Relaxed surfaces of Pt6B (C2/c)

Miller indices refer to the conventional cell with roughly a = 5.0 Å, b = 8.7 Å, c = 9.6 Å, beta = 100.0°. A slab's termination, or an adsorbate's site, needn't be the most stable one. Unless it was free, the lattice is the bulk crystal's, which may come from another functional.

A (001) slab (2 B and 12 Pt atoms), relaxed in RPBE:
14
Lattice="5.031 0 0 -2.4782 4.3783 0 0 0 21.4136" pbc="T T F"
Pt 0.22 4.069 6.982
Pt 0.234 1.036 7.09
Pt 2.792 2.514 7.085
B 1.015 2.647 8.263
Pt -0.737 2.736 9.516
Pt 1.827 4.214 9.512
Pt 1.829 1.203 9.584
Pt 0.724 3.175 11.829
Pt 0.726 0.164 11.901
Pt 3.289 1.642 11.898
B 1.538 1.732 13.151
Pt -0.239 1.865 14.329
Pt 2.319 3.342 14.324
Pt 2.332 0.309 14.431

A (001) slab with H added as an adsorbate (2 B, 1 H and 12 Pt atoms), relaxed in RPBE with the first 7 atoms held:
15
Lattice="5.031 0 0 -2.4782 4.3783 0 0 0 21.4136" pbc="T T F"
Pt 0.22 4.069 5.732
Pt 0.234 1.036 5.84
Pt 2.792 2.514 5.835
B 1.015 2.647 7.013
Pt 1.829 1.203 8.334
Pt -0.737 2.736 8.266
Pt 1.827 4.214 8.262
Pt 0.772 0.04 10.624
Pt 3.353 1.533 10.632
Pt 0.781 3.056 10.59
B 1.599 1.573 11.857
Pt -0.132 1.699 13.111
Pt 2.462 3.118 13.078
Pt 2.378 0.12 13.161
H 4.09 0.204 13.86

A (001) slab with H added as an adsorbate (2 B, 1 H and 12 Pt atoms), relaxed in RPBE with the first 7 atoms held:
15
Lattice="5.031 0 0 -2.4782 4.3783 0 0 0 21.4136" pbc="T T F"
Pt 0.22 4.069 5.732
Pt 0.234 1.036 5.84
Pt 2.792 2.514 5.835
B 1.015 2.647 7.013
Pt 1.829 1.203 8.334
Pt -0.737 2.736 8.266
Pt 1.827 4.214 8.262
Pt 0.822 0.006 10.642
Pt 3.379 1.48 10.638
Pt 0.819 3.01 10.563
B 1.631 1.566 11.887
Pt 2.501 0.023 13.132
Pt -0.095 1.57 13.072
Pt 2.503 3.07 13.062
H 2.455 0.116 14.688

A (001) slab with CO added as an adsorbate (2 B, 1 C, 1 O and 12 Pt atoms), relaxed in RPBE with the first 7 atoms held:
16
Lattice="5.031 0 0 -2.4782 4.3783 0 0 0 21.4136" pbc="T T F"
Pt 0.22 4.069 5.732
Pt 0.234 1.036 5.84
Pt 2.792 2.514 5.835
B 1.015 2.647 7.013
Pt 1.829 1.203 8.334
Pt -0.737 2.736 8.266
Pt 1.827 4.214 8.262
Pt 3.337 1.53 10.596
Pt 0.743 3.063 10.603
Pt 0.784 0.093 10.686
B 1.652 1.638 11.878
Pt 2.308 3.281 13.009
Pt -0.284 1.816 13.106
Pt 2.302 0.272 13.351
C 3.691 1.066 14.665
O 3.761 1.038 15.84

A (001) slab with CO added as an adsorbate (2 B, 1 C, 1 O and 12 Pt atoms), relaxed in RPBE with the first 7 atoms held:
16
Lattice="5.031 0 0 -2.4782 4.3783 0 0 0 21.4136" pbc="T T F"
Pt 0.22 4.069 5.732
Pt 0.234 1.036 5.84
Pt 2.792 2.514 5.835
B 1.015 2.647 7.013
Pt 1.829 1.203 8.334
Pt -0.737 2.736 8.266
Pt 1.827 4.214 8.262
Pt 0.782 0.019 10.63
Pt 3.341 1.519 10.645
Pt 0.782 3.011 10.596
B 1.592 1.535 11.873
Pt -0.152 1.604 13.145
Pt 2.484 3.089 13.098
Pt 2.428 0.031 13.154
C 4.095 0.105 14.46
O 4.124 0.105 15.65

A (001) slab with CO added as an adsorbate (2 B, 1 C, 1 O and 12 Pt atoms), relaxed in RPBE with the first 7 atoms held:
16
Lattice="5.031 0 0 -2.4782 4.3783 0 0 0 21.4136" pbc="T T F"
Pt 0.22 4.069 5.732
Pt 0.234 1.036 5.84
Pt 2.792 2.514 5.835
B 1.015 2.647 7.013
Pt 1.829 1.203 8.334
Pt -0.737 2.736 8.266
Pt 1.827 4.214 8.262
Pt 0.677 3.252 10.55
Pt 0.72 0.216 10.678
Pt 3.241 1.671 10.671
B 1.462 1.849 11.854
Pt 2.353 3.312 13.044
Pt -0.244 1.813 13.051
Pt 2.329 0.301 13.264
C 2.382 0.229 15.121
O 2.386 0.232 16.277
